Relaxed structures: Fm-3m LiI(110) on I41/amd TiO2(101)

3 cells of LiI(110) on 4 of TiO2(101), with [1-1-2] along [010]; the film is strained by +3.5% and −1.0% in the plane and −0.5% along its normal. The learned potential PET-MAD placed the film on the substrate, for up to three pairs of terminations. DFT then relaxed up to 6 Å on each side of the interface, with the rest of the substrate held and the rest of the film rigid, and the same atoms of each slab alone.

The interface (27 I, 27 Li, 96 O and 48 Ti atoms), relaxed in r2SCAN+rVV10:
198
Lattice="-7.5706 0 0 0 -10.2416 0 0 0 51.84" pbc="T T F"
O -3.79 -9.292 6.564
O -0.004 -9.292 6.564
O -5.682 -4.171 6.564
O -1.897 -4.171 6.564
O -5.68 -7.179 7.197
O -1.895 -7.179 7.197
O -3.788 -2.058 7.197
O -0.002 -2.058 7.197
Ti -3.789 -7.681 7.418
Ti -0.004 -7.681 7.418
Ti -5.682 -2.56 7.418
Ti -1.896 -2.56 7.418
O -3.788 -5.726 7.968
O -0.003 -5.726 7.968
Ti -5.687 -5.349 7.986
Ti -1.901 -5.349 7.986
O -5.681 -0.605 7.968
O -1.896 -0.605 7.968
Ti -3.794 -0.228 7.986
Ti -0.009 -0.228 7.986
O -3.787 -8.616 8.927
O -0.002 -8.616 8.927
O -5.68 -3.495 8.927
O -1.895 -3.495 8.927
O -5.679 -5.74 10.025
O -1.894 -5.74 10.025
O -3.787 -0.619 10.025
O -0.001 -0.619 10.025
Ti -7.567 -9.104 10.822
Ti -3.781 -9.104 10.822
Ti -5.674 -3.983 10.822
Ti -1.889 -3.983 10.822
O -5.678 -8.701 10.948
O -1.893 -8.701 10.948
O -3.785 -3.581 10.948
O 0 -3.581 10.948
O -3.785 -7.223 11.503
O 0 -7.223 11.503
O -5.678 -2.102 11.503
O -1.893 -2.102 11.503
Ti -5.678 -6.856 11.649
Ti -1.893 -6.856 11.649
Ti -3.785 -1.735 11.649
Ti 0 -1.735 11.649
O -3.785 -10.133 12.383
O 0 -10.133 12.383
O -5.678 -5.012 12.383
O -1.893 -5.012 12.383
O -5.678 -7.189 13.554
O -1.893 -7.189 13.554
O -3.785 -2.068 13.554
O 0 -2.068 13.554
Ti -5.678 -5.345 14.287
Ti -1.893 -5.345 14.287
Ti -3.785 -0.224 14.287
Ti 0 -0.224 14.287
O -5.678 -10.099 14.433
O -1.893 -10.099 14.433
O -3.785 -4.978 14.433
O 0 -4.978 14.433
O -3.785 -8.622 15.021
O 0 -8.622 15.021
O -5.678 -3.501 15.021
O -1.893 -3.501 15.021
Ti -5.678 -8.255 15.167
Ti -1.893 -8.255 15.167
Ti -3.785 -3.134 15.167
Ti 0 -3.134 15.167
O -5.678 -6.411 15.9
O -1.893 -6.411 15.9
O -3.785 -1.291 15.9
O 0 -1.291 15.9
O -5.678 -8.588 17.071
O -1.893 -8.588 17.071
O -3.785 -3.467 17.071
O 0 -3.467 17.071
Ti -5.678 -6.744 17.805
Ti -1.893 -6.744 17.805
Ti -3.785 -1.623 17.805
Ti 0 -1.623 17.805
O -3.785 -6.377 17.951
O 0 -6.377 17.951
O -5.678 -1.256 17.951
O -1.893 -1.256 17.951
O -3.785 -10.021 18.538
O 0 -10.021 18.538
O -5.678 -4.9 18.538
O -1.893 -4.9 18.538
Ti -5.678 -9.654 18.684
Ti -1.893 -9.654 18.684
Ti -3.785 -4.533 18.684
Ti 0 -4.533 18.684
O -5.678 -7.81 19.417
O -1.893 -7.81 19.417
O -3.785 -2.69 19.417
O 0 -2.69 19.417
O -5.678 -9.987 20.588
O -1.893 -9.987 20.588
O -3.785 -4.866 20.588
O 0 -4.866 20.588
Ti -5.678 -8.143 21.322
Ti -1.893 -8.143 21.322
Ti -3.785 -3.022 21.322
Ti 0 -3.022 21.322
O -5.676 -2.652 21.439
O -7.569 -7.783 21.455
O -3.786 -7.788 21.45
O -1.892 -2.662 21.464
O -1.888 -6.3 22.016
O -0.003 -1.175 21.984
O -5.683 -6.311 22.052
O -3.782 -1.186 22.091
Ti -5.677 -0.796 22.133
Ti -3.783 -5.919 22.176
Ti -0.002 -5.9 22.152
Ti -1.88 -0.785 22.198
O -5.68 -9.243 22.936
O -7.554 -4.125 22.946
O -3.794 -4.115 22.912
O -1.88 -9.245 22.953
O -3.742 -6.337 24.047
O -5.823 -1.214 24.018
O -0.055 -6.328 24.073
O -1.775 -1.216 24.117
Ti -5.65 -9.548 24.894
O -3.774 -9.149 24.931
Ti -3.77 -4.44 24.891
Ti -1.912 -9.596 24.95
Ti -7.563 -4.457 24.951
O -5.692 -4.074 24.953
O -1.862 -4.057 24.966
O -0.002 -9.25 25.089
Ti -5.687 -2.14 25.521
O -5.69 -7.736 25.627
Ti -0.007 -7.278 25.578
O -3.794 -2.621 25.632
Ti -3.772 -7.218 25.67
Ti -1.891 -2.165 25.702
O -1.883 -7.758 25.763
O -7.543 -2.642 25.804
O -3.799 -5.527 26.345
O -5.391 -0.521 26.338
O -2.17 -0.488 26.443
O -7.512 -5.656 26.464
Li -3.86 -0.282 27.517
Li -7.484 -5.158 28.359
I -4.069 -7.786 28.491
I -2.058 -3.426 28.463
I -7.238 -0.095 28.798
Li -1.795 -8.965 29.435
I -5.78 -3.772 30.422
I -0.684 -6.873 30.616
Li -3.288 -5.287 30.635
Li -0.69 -1.99 30.573
Li -5.801 -9.038 30.771
I -3.338 -0.43 30.847
Li -6.965 -5.314 32.649
I -4.531 -7.133 32.677
Li -4.592 -2.141 32.74
I -2.024 -3.735 32.759
I -7.101 -0.33 32.839
Li -2.085 -8.893 32.888
Li -5.825 -8.868 34.858
I -0.778 -7.161 34.858
Li -3.302 -5.454 34.858
I -5.825 -3.747 34.858
Li -0.778 -2.04 34.858
I -3.302 -0.333 34.858
Li -2.04 -8.868 36.958
I -4.563 -7.161 36.958
Li -7.087 -5.454 36.958
I -2.04 -3.747 36.958
Li -4.563 -2.04 36.958
I -7.087 -0.333 36.958
Li -5.825 -8.868 39.057
I -0.778 -7.161 39.057
Li -3.302 -5.454 39.057
I -5.825 -3.747 39.057
Li -0.778 -2.04 39.057
I -3.302 -0.333 39.057
Li -2.045 -8.856 41.044
Li -7.092 -5.442 41.044
Li -4.569 -2.029 41.044
I -4.565 -7.162 41.124
I -2.042 -3.748 41.124
I -7.089 -0.334 41.124
I -0.774 -7.154 43.166
I -5.821 -3.741 43.166
I -3.298 -0.327 43.166
Li -5.814 -8.856 43.438
Li -3.29 -5.442 43.438
Li -0.767 -2.028 43.438
Li -2.029 -8.864 44.929
Li -7.076 -5.451 44.929
Li -4.552 -2.037 44.929
I -4.545 -7.161 45.344
I -2.021 -3.748 45.344
I -7.068 -0.334 45.344

The strained slab of Fm-3m LiI(110) alone (27 I and 27 Li atoms), relaxed in r2SCAN+rVV10:
54
Lattice="-7.5706 0 0 0 -10.2416 0 0 0 30.24" pbc="T T F"
I -4.511 -7.153 6.745
I -1.932 -3.765 6.72
I -7.119 -0.268 6.753
Li -2.172 -8.744 7.178
Li -7.211 -5.336 7.181
Li -4.856 -1.809 7.212
Li -3.242 -5.411 8.617
Li -5.797 -8.808 8.672
Li -0.789 -2.027 8.653
I -0.746 -7.163 8.935
I -5.772 -3.744 8.918
I -3.281 -0.34 8.913
I -4.548 -7.162 10.974
I -2.021 -3.745 10.966
I -7.074 -0.335 10.965
Li -2.036 -8.857 11.052
Li -7.074 -5.441 11.059
Li -4.556 -2.029 11.06
Li -5.812 -8.866 13.035
I -0.765 -7.159 13.035
Li -3.288 -5.452 13.035
I -5.812 -3.745 13.035
Li -0.765 -2.038 13.035
I -3.288 -0.331 13.035
Li -2.027 -8.866 15.134
I -4.55 -7.159 15.134
Li -7.074 -5.452 15.134
I -2.027 -3.745 15.134
Li -4.55 -2.038 15.134
I -7.074 -0.331 15.134
Li -5.812 -8.866 17.234
I -0.765 -7.159 17.234
Li -3.288 -5.452 17.234
I -5.812 -3.745 17.234
Li -0.765 -2.038 17.234
I -3.288 -0.331 17.234
Li -2.032 -8.854 19.22
Li -7.079 -5.44 19.22
Li -4.556 -2.026 19.22
I -4.552 -7.16 19.3
I -2.029 -3.746 19.3
I -7.076 -0.332 19.3
I -0.761 -7.152 21.343
I -5.808 -3.738 21.343
I -3.285 -0.325 21.343
Li -5.801 -8.853 21.615
Li -3.277 -5.439 21.615
Li -0.754 -2.026 21.615
Li -2.016 -8.862 23.106
Li -7.063 -5.448 23.106
Li -4.539 -2.034 23.106
I -4.532 -7.159 23.52
I -2.008 -3.745 23.52
I -7.055 -0.331 23.52
